Relaxed structures: In0.5625Ga0.4375As/In0.5625Al0.4375As0.8125Sb0.1875 on InP(001)

Each layer is strained to the substrate's lattice, and an alloy is one quasirandom cell.

Bulk In0.5625Al0.4375As0.8125Sb0.1875, strained in its (001) plane (7 Al, 13 As, 9 In and 3 Sb atoms), relaxed in r2SCAN+rVV10:
32
Lattice="8.3226 0 0 0 8.3226 0 0 0 12.1634" pbc="T T T"
In 0.034 0.018 0.591
In 4.133 0.032 0.624
Al 4.179 4.13 0.721
In 8.309 4.14 0.727
As 2.177 4.173 2.121
As 6.155 4.079 2.231
As 2.065 8.287 2.229
Sb 6.266 0.072 2.378
In 2.016 2.12 3.709
Al 6.339 2.238 3.822
In 2.09 6.171 3.798
In 6.226 6.101 3.921
Sb 4.23 2.196 5.345
As 8.265 2.243 5.329
As 0.039 6.119 5.444
As 4.114 6.097 5.467
In 0.033 0.049 6.813
Al 8.321 4.148 6.91
In 4.098 8.262 6.892
Al 4.162 4.208 7.008
As 2.062 4.064 8.294
As 6.259 4.172 8.377
As 2.059 0.104 8.484
Sb 6.24 8.309 8.585
Al 2.095 2.151 9.844
Al 6.227 2.236 9.93
In 2.088 6.182 9.857
Al 6.234 6.081 9.953
As 0.025 2.14 11.205
As 4.137 2.23 11.295
As 8.243 6.186 11.309
As 4.242 6.101 11.403

A superlattice of the two layers (9 Al, 43 As, 11 Ga, 28 In and 5 Sb atoms), relaxed in r2SCAN:
96
Lattice="8.3226 0 0 0 8.3226 0 0 0 35.9612" pbc="T T T"
In 8.275 0.004 0.746
In 8.317 4.17 0.753
Ga 4.159 4.244 0.874
In 4.193 8.237 0.899
As 2.142 4.247 2.245
As 6.177 4.184 2.291
As 2.033 8.234 2.352
As 6.277 0.002 2.46
Ga 6.232 2.149 3.729
Ga 2.067 6.196 3.716
Ga 6.254 6.195 3.733
In 2.089 2.119 3.769
As 0 6.144 5.094
As 4.16 6.158 5.067
As 4.279 2.177 5.201
As 8.204 2.188 5.189
Ga 4.199 4.21 6.573
Ga 8.287 4.199 6.588
In 4.201 8.286 6.596
In 8.278 8.295 6.613
As 2.084 4.169 7.884
As 6.241 4.27 8.005
As 2.092 0.013 8.098
As 6.225 8.221 8.219
In 6.232 2.143 9.571
In 2.105 2.158 9.565
In 2.1 6.185 9.556
Ga 6.233 6.183 9.559
As 4.276 6.123 11.041
As 8.219 6.219 10.979
As 0.009 2.082 11.107
As 4.168 2.199 11.169
In 4.198 8.283 12.54
Ga 4.217 4.202 12.577
In 8.285 4.195 12.606
In 8.285 8.269 12.609
As 2.198 4.278 13.968
As 6.141 4.157 14.117
As 2.113 8.197 14.097
As 6.205 8.32 14.206
In 2.13 2.122 15.452
Ga 6.194 2.1 15.526
Ga 2.149 6.185 15.496
Ga 6.192 6.213 15.507
As 0.009 6.193 16.753
As 8.245 2.099 16.857
As 4.24 2.172 17.013
As 4.174 6.138 16.96
In 0.039 8.269 18.327
In 8.282 4.187 18.411
Al 4.205 4.161 18.456
In 4.128 8.307 18.453
As 2.162 4.178 19.808
As 6.168 4.126 19.967
As 2.038 8.28 19.998
Sb 6.296 0.036 20.14
In 2.009 2.14 21.425
Al 6.352 2.246 21.517
In 2.083 6.15 21.527
In 6.232 6.095 21.704
Sb 4.239 2.203 23.041
As 8.261 2.253 23.043
As 0.052 6.116 23.19
As 4.1 6.095 23.202
In 0.029 0.06 24.528
Al 8.32 4.142 24.629
In 4.094 8.274 24.602
Al 4.16 4.2 24.722
As 2.059 4.058 25.997
As 6.259 4.17 26.08
As 2.055 0.107 26.192
Sb 6.237 8.308 26.298
Al 2.088 2.154 27.54
Al 6.229 2.243 27.629
In 2.08 6.178 27.553
Al 6.236 6.071 27.654
As 0.026 2.15 28.902
As 4.13 2.249 28.965
As 8.24 6.176 29.018
As 4.237 6.084 29.085
In 0.023 0.025 30.44
In 4.129 0.04 30.408
In 0.002 4.134 30.608
Al 4.165 4.123 30.577
As 2.19 4.168 32.018
As 2.089 8.291 32.022
As 6.143 4.05 32.076
Sb 6.222 0.098 32.181
In 2.047 2.072 33.56
In 2.136 6.224 33.637
Al 6.295 2.219 33.683
In 6.195 6.115 33.684
As 8.261 2.105 35.111
As 0.01 6.231 35.149
Sb 4.218 2.169 35.272
As 4.161 6.145 35.314
